Relaxed structures: Fm-3m Ir(110) on P4/mmm TiAl(110)

3 cells of Ir(110) on 2 of TiAl(110), with [001] along [1-10]; the film is strained by +3.5% and −0.1% in the plane and −0.8% along its normal. The learned potential PET-MAD placed the film on the substrate, for up to three pairs of terminations. DFT then relaxed up to 6 Å on each side of the interface, with the rest of the substrate held and the rest of the film rigid, and the same atoms of each slab alone.

The strained slab of Fm-3m Ir(110) alone (Ir27), relaxed in r2SCAN+rVV10:
27
Lattice="3.9686 0 0 0 8.1226 0 0 0 24" pbc="T T F"
Ir 1.983 2.027 6.78
Ir 1.983 4.735 6.78
Ir 1.983 7.442 6.78
Ir 3.967 0.673 7.934
Ir 3.967 3.381 7.934
Ir 3.967 6.088 7.934
Ir 1.982 2.027 9.335
Ir 1.982 4.735 9.335
Ir 1.982 7.442 9.335
Ir 3.967 0.673 10.659
Ir 3.967 3.381 10.659
Ir 3.967 6.089 10.659
Ir 1.983 2.027 12.005
Ir 1.983 4.735 12.005
Ir 1.983 7.442 12.005
Ir 3.967 0.674 13.32
Ir 3.967 3.382 13.32
Ir 3.967 6.089 13.32
Ir 1.985 2.027 14.681
Ir 1.985 4.735 14.681
Ir 1.985 7.442 14.681
Ir 0.002 0.674 16.088
Ir 0.002 3.382 16.088
Ir 0.002 6.089 16.088
Ir 1.988 2.03 17.237
Ir 1.988 4.738 17.237
Ir 1.988 7.445 17.237
